Relaxed point defects in C6F5 (Fdd2)

Each is one defect in a periodic cell, named by the atoms that it adds and removes. Nearby atoms may have rearranged, and its site needn't be the most stable one. Unless it was free, the lattice is the bulk crystal's, which may come from another functional.

One F vacancy (C72F59, charge -1), loosely relaxed in r2SCAN+rVV10:
131
Lattice="6.6088 0 -9.2314 6.6088 0 9.2314 6.6088 -12.6082 0" pbc="T T T"
F 6.578 -1.389 -7.151
F 13.273 -11.218 -7.142
F 8.576 -6.786 -6.666
F 11.189 -5.882 -6.702
F 10.553 -9.71 -6.202
F 9.334 -2.934 -6.204
C 12.525 -7.526 -5.702
C 11.403 -6.715 -5.674
C 8.405 -5.913 -5.656
C 7.295 -5.089 -5.691
F 11.899 -12.166 -5.179
F 7.955 -0.48 -5.154
F 13.861 -9.182 -4.668
F 5.989 -3.406 -4.672
C 12.795 -8.372 -4.641
C 10.512 -6.736 -4.6
C 9.312 -5.885 -4.598
C 7.049 -4.22 -4.641
C 15.855 -11.418 -4.15
F 11.135 -3.111 -4.174
C 3.977 -1.226 -4.192
C 5.1 -0.418 -4.16
C 14.732 -12.225 -4.135
F 8.823 -9.696 -4.094
C 11.936 -8.398 -3.553
F 6.812 -7.433 -3.616
F 13.024 -5.206 -3.637
C 9.035 -5.005 -3.553
C 7.92 -4.184 -3.563
C 10.811 -7.592 -3.542
C 13.811 -12.198 -3.088
C 16.094 -10.553 -3.095
C 3.71 -2.078 -3.133
C 6.001 -0.439 -3.096
C 5.949 -7.494 -2.587
C 13.89 -5.118 -2.622
F 7.706 -3.315 -2.563
F 12.175 -9.245 -2.536
F 9.977 -7.694 -2.496
F 9.883 -4.895 -2.522
F 10.095 -11.439 -2.123
F 9.761 -1.191 -2.134
C 14.09 -11.327 -2.036
C 15.21 -10.513 -2.029
C 4.576 -2.104 -2.049
C 5.703 -1.299 -2.04
F 7.275 -9.153 -1.552
C 13.646 -4.237 -1.582
F 12.576 -3.433 -1.613
C 6.2 -8.355 -1.534
C 8.119 -12.196 -1.066
C 9.244 -11.39 -1.084
C 10.608 -1.23 -1.09
C 11.719 -0.408 -1.067
F 13.239 -11.219 -1.006
F 15.418 -9.656 -1.016
F 4.33 -2.936 -1.027
F 6.536 -1.392 -0.995
F 13.307 -7.38 -0.55
F 6.412 -5.123 -0.578
C 5.316 -8.401 -0.469
F 8.57 -6.712 -0.48
C 14.515 -4.187 -0.505
F 11.185 -5.74 -0.444
F 9.295 -2.898 -0.072
C 7.212 -12.176 -0.008
C 9.504 -10.541 -0.021
F 10.581 -9.751 -0.036
C 10.354 -2.094 -0.035
C 12.624 -0.422 -0.007
F 5.531 -9.263 0.54
C 12.47 -7.438 0.505
C 8.362 -5.84 0.548
C 7.24 -5.039 0.511
F 14.289 -3.322 0.5
F 16.55 -7.715 0.558
C 11.356 -6.619 0.565
F 3.252 -4.888 0.556
F 16.724 -11.384 0.921
F 7.991 -0.43 0.921
F 11.889 -12.147 1.016
C 7.506 -11.317 1.05
C 11.229 -2.12 1.042
C 12.34 -1.292 1.043
F 3.123 -1.151 0.999
C 8.632 -10.511 1.056
F 13.809 -9.124 1.494
C 12.741 -8.311 1.543
F 5.847 -3.43 1.454
C 10.447 -6.647 1.625
C 9.241 -5.801 1.631
C 6.998 -4.2 1.587
C 14.769 -12.211 1.965
C 15.87 -11.373 1.959
C 4.016 -1.246 2.001
C 5.139 -0.442 2.007
F 8.859 -9.676 2.081
F 11.032 -2.973 2.052
F 6.739 -7.507 2.474
F 13.063 -5.132 2.496
C 11.883 -8.35 2.63
C 10.76 -7.536 2.654
C 8.871 -4.906 2.652
C 7.778 -4.081 2.7
C 13.867 -12.236 3.027
C 16.105 -10.531 3.032
C 3.803 -2.14 3.034
C 6.083 -0.513 3.027
F 12.116 -9.226 3.629
F 9.926 -7.685 3.695
F 9.78 -4.852 3.707
F 9.748 -1.169 3.995
F 10.111 -11.482 4.056
C 14.13 -11.376 4.091
C 15.23 -10.535 4.107
C 4.723 -2.228 4.065
C 5.854 -1.431 4.05
F 13.283 -11.312 5.13
F 6.728 -1.555 5.057
F 11.261 -5.822 5.649
F 8.571 -6.828 5.668
F 10.558 -9.754 6.127
F 9.243 -2.866 6.086
C 11.434 -6.688 6.661
C 8.402 -5.929 6.65
F 11.893 -12.157 7.142
F 7.933 -0.439 7.139
C 10.517 -6.727 7.711
C 9.312 -5.881 7.705
C 9.026 -5.001 8.746
C 10.797 -7.597 8.762

One F vacancy (C72F59, atomic moments summing to 0.6 μB), loosely relaxed in r2SCAN+rVV10:
131
Lattice="6.6088 0 -9.2314 6.6088 0 9.2314 6.6088 -12.6082 0" pbc="T T T"
F 13.235 -11.206 -7.152
F 6.555 -1.402 -7.138
F 8.583 -6.739 -6.716
F 11.235 -5.778 -6.687
F 10.573 -9.744 -6.18
F 9.271 -2.87 -6.196
C 12.549 -7.461 -5.709
C 11.437 -6.67 -5.697
C 8.4 -5.892 -5.687
C 7.281 -5.08 -5.699
F 11.889 -12.155 -5.155
F 7.938 -0.445 -5.158
F 13.909 -9.136 -4.729
C 12.839 -8.329 -4.694
F 5.952 -3.429 -4.653
C 10.514 -6.712 -4.642
C 9.302 -5.878 -4.623
C 7.022 -4.231 -4.636
C 15.845 -11.381 -4.161
C 3.983 -1.218 -4.156
C 14.726 -12.194 -4.138
F 8.853 -9.667 -4.066
F 10.99 -2.957 -4.081
C 5.103 -0.405 -4.134
F 6.78 -7.464 -3.674
F 13.042 -5.15 -3.657
C 11.967 -8.375 -3.611
C 10.827 -7.583 -3.599
C 9.021 -5.022 -3.559
C 7.896 -4.215 -3.56
C 13.819 -12.175 -3.08
C 16.098 -10.525 -3.102
C 3.735 -2.074 -3.096
C 6.013 -0.423 -3.078
F 12.193 -9.231 -2.599
F 9.997 -7.706 -2.551
C 5.936 -7.512 -2.63
C 13.894 -5.097 -2.621
F 9.861 -4.927 -2.518
F 7.668 -3.378 -2.535
F 10.089 -11.458 -2.105
F 9.729 -1.175 -2.116
C 14.106 -11.308 -2.027
C 15.226 -10.494 -2.025
C 4.608 -2.104 -2.02
C 5.727 -1.289 -2.024
F 7.28 -9.149 -1.584
C 6.204 -8.356 -1.566
C 13.639 -4.238 -1.564
F 12.565 -3.442 -1.583
C 8.113 -12.217 -1.052
C 9.229 -11.4 -1.075
C 10.58 -1.227 -1.079
C 11.701 -0.415 -1.057
F 13.261 -11.206 -0.991
F 15.447 -9.644 -1.008
F 4.389 -2.953 -1.003
F 6.571 -1.389 -0.987
F 13.382 -7.442 -0.564
F 6.42 -5.177 -0.557
C 5.341 -8.379 -0.482
F 8.565 -6.815 -0.502
F 11.21 -5.849 -0.502
C 14.514 -4.198 -0.49
F 10.535 -9.721 -0.051
C 7.198 -12.19 0
C 9.47 -10.529 -0.026
F 9.258 -2.889 -0.041
C 10.328 -2.085 -0.022
C 12.609 -0.438 0.001
C 12.534 -7.512 0.474
C 11.403 -6.716 0.509
C 8.377 -5.959 0.519
C 7.262 -5.138 0.489
F 3.265 -4.898 0.545
F 14.292 -3.345 0.523
F 5.59 -9.201 0.552
F 16.591 -7.682 0.56
F 11.892 -12.146 1.01
F 16.702 -11.44 0.967
C 7.474 -11.313 1.047
C 8.588 -10.49 1.043
F 3.134 -1.156 0.965
F 7.94 -0.45 1.004
C 11.2 -2.118 1.055
C 12.321 -1.303 1.055
F 13.88 -9.16 1.497
C 12.799 -8.375 1.525
C 7.015 -4.262 1.534
F 5.957 -3.446 1.499
C 10.498 -6.76 1.57
C 9.286 -5.925 1.577
C 14.731 -12.203 2.027
C 15.852 -11.393 2.007
F 8.788 -9.617 2.044
C 3.985 -1.211 2.002
C 5.106 -0.4 2.027
F 10.977 -2.968 2.07
F 13.041 -5.12 2.492
C 11.931 -8.427 2.605
C 10.8 -7.628 2.617
C 9.007 -5.044 2.621
C 7.889 -4.225 2.609
C 13.824 -12.184 3.087
C 16.109 -10.541 3.069
C 3.733 -2.07 3.058
C 6.014 -0.426 3.085
F 12.167 -9.281 3.614
F 7.677 -3.361 3.613
F 9.963 -7.748 3.658
F 9.856 -4.927 3.65
F 10.085 -11.427 4.03
F 9.741 -1.171 4.038
C 14.115 -11.323 4.144
C 15.238 -10.512 4.146
C 4.604 -2.106 4.136
C 5.726 -1.294 4.137
F 13.273 -11.223 5.183
F 6.569 -1.4 5.174
F 8.591 -6.766 5.617
F 11.235 -5.852 5.603
F 10.56 -9.724 6.111
F 9.276 -2.878 6.115
C 11.421 -6.705 6.627
C 8.408 -5.905 6.634
F 11.881 -12.163 7.156
F 7.944 -0.478 7.167
C 10.519 -6.725 7.689
C 9.317 -5.877 7.691
C 10.819 -7.581 8.749
C 9.029 -5.008 8.742
